Relaxed structures: P-3m1 MgI2(0001) on R-3m GaGeTe(0001)

1 cell of MgI2(0001) on 1 of GaGeTe(0001), with [1-210] along [1-210]; the film is strained by −2.4% and −2.4% in the plane and +1.5% along its normal. The learned potential PET-MAD placed the film on the substrate, for up to three pairs of terminations. DFT then relaxed up to 6 Å on each side of the interface, with the rest of the substrate held and the rest of the film rigid, and the same atoms of each slab alone.

The interface (4 Ga, 4 Ge, 6 I, 3 Mg and 4 Te atoms), relaxed in r2SCAN+rVV10:
21
Lattice="4.0539 0 0 -2.0269 3.5107 0 0 0 53.76" pbc="T T F"
Te 0.008 0.002 6.557
Ga 2.033 1.173 7.814
Ge 2.028 1.17 10.237
Ge 0 2.341 11.049
Ga 0 2.341 13.473
Te 0 0 14.733
Te 0 2.341 18.299
Ga 0 0 19.559
Ge 0 0 21.984
Ge 2.024 1.173 22.791
Ga 2.011 1.172 25.221
Te -0.013 2.343 26.473
I -0.009 0.023 29.982
Mg -0.01 2.366 31.682
I 2.016 1.196 33.367
I -0.029 2.39 36.895
Mg 1.999 1.22 38.594
I -0.028 0.05 40.293
I -0.027 2.386 43.822
Mg 2.002 1.214 45.514
I -0.025 0.047 47.203

The strained slab of P-3m1 MgI2(0001) alone (6 I and 3 Mg atoms), relaxed in r2SCAN+rVV10:
9
Lattice="4.0539 0 0 -2.0269 3.5107 0 0 0 30.24" pbc="T T F"
I 4.024 0.041 6.504
Mg -0.031 2.383 8.198
I 1.996 1.212 9.89
I -0.029 2.39 13.428
Mg 1.999 1.22 15.127
I -0.028 0.05 16.826
I -0.027 2.386 20.355
Mg 2.002 1.214 22.047
I -0.025 0.047 23.736
